Relaxed structures from a DFT study of the reaction SiH4* → SiH3* + H* on Si-terminated C54-TiSi2(111) precovered with 7.3 Cl per nm²

They can include metastable forms and reference structures, such as a clean host or a free molecule. Learned potentials proposed many of the starting structures, and made any amorphous part.

A slab (Cl10Si48Ti24), relaxed in rev-vdW-DF2 with the first 30 atoms held:
82
Lattice="11.8869 0 0 -3.2621 11.4608 0 0 0 22.5" pbc="T T F"
Si 0.07 2.651 6
Si 6.014 2.651 6
Si 2.945 6.471 6
Si 8.889 6.471 6
Si -0.123 10.292 6
Si 5.82 10.292 6
Si 3.042 1.896 6.934
Si 8.986 1.896 6.934
Si -0.026 5.716 6.934
Si 5.917 5.716 6.934
Si 2.849 9.536 6.934
Si 8.792 9.536 6.934
Ti 5.072 0.384 7.256
Ti 11.016 0.384 7.256
Ti 2.004 4.204 7.256
Ti 7.947 4.204 7.256
Ti -1.065 8.024 7.256
Ti 4.879 8.024 7.256
Ti -0.968 3.448 8.19
Ti 4.975 3.448 8.19
Ti 1.907 7.269 8.19
Ti 7.85 7.269 8.19
Ti -1.162 11.089 8.19
Ti 4.782 11.089 8.19
Si 1.062 1.936 8.512
Si 7.005 1.936 8.512
Si 3.937 5.757 8.512
Si 9.88 5.757 8.512
Si 0.868 9.577 8.512
Si 6.812 9.577 8.512
Si 4.023 1.165 9.413
Si 9.934 1.19 9.435
Si 0.937 5.029 9.445
Si 6.901 5.031 9.436
Si 3.799 8.834 9.437
Si -2.171 8.846 9.472
Si 2.926 3.445 9.694
Si 8.851 3.433 9.707
Si -0.138 7.305 9.705
Si 5.787 7.266 9.71
Si 2.741 11.071 9.714
Si 8.681 11.109 9.739
Si 5.944 2.703 10.558
Si 8.74 6.54 10.599
Si 5.709 10.283 10.575
Si -0.001 2.731 10.718
Si 2.883 6.529 10.676
Si -0.194 10.332 10.718
Ti 2.018 1.226 10.936
Ti -1.131 5.024 11.035
Ti 4.868 4.963 11.023
Ti 1.807 8.793 11.047
Ti 7.93 1.112 11.056
Ti 7.787 8.848 11.307
Ti 4.948 0.338 11.919
Ti -1.211 7.986 11.881
Ti 10.901 0.349 11.975
Si 9.85 2.694 11.987
Ti 1.925 4.119 11.985
Ti 7.851 4.195 11.974
Si 0.86 6.372 12.025
Ti 4.747 7.969 11.961
Si 4.008 2.676 12.093
Si 6.764 6.451 12.101
Si 3.749 10.322 12.2
Si -2.03 10.483 12.237
Si 6.33 2.209 12.901
Si 6.005 10.086 13.114
Si 9.475 5.754 13.196
Si 3.733 5.494 13.288
Si 1.398 1.513 13.397
Cl 0.705 8.069 13.521
Cl 8.909 8 13.635
Si -0.201 11.25 13.723
Cl 3.77 7.534 14.155
Cl 1.246 3.525 14.317
Cl 11.402 0.878 14.357
Cl 7.379 3.359 14.417
Cl 4.403 4.63 15.093
Cl 10.19 5.423 15.136
Cl 6.098 9.853 15.221
Cl -0.224 10.691 15.762
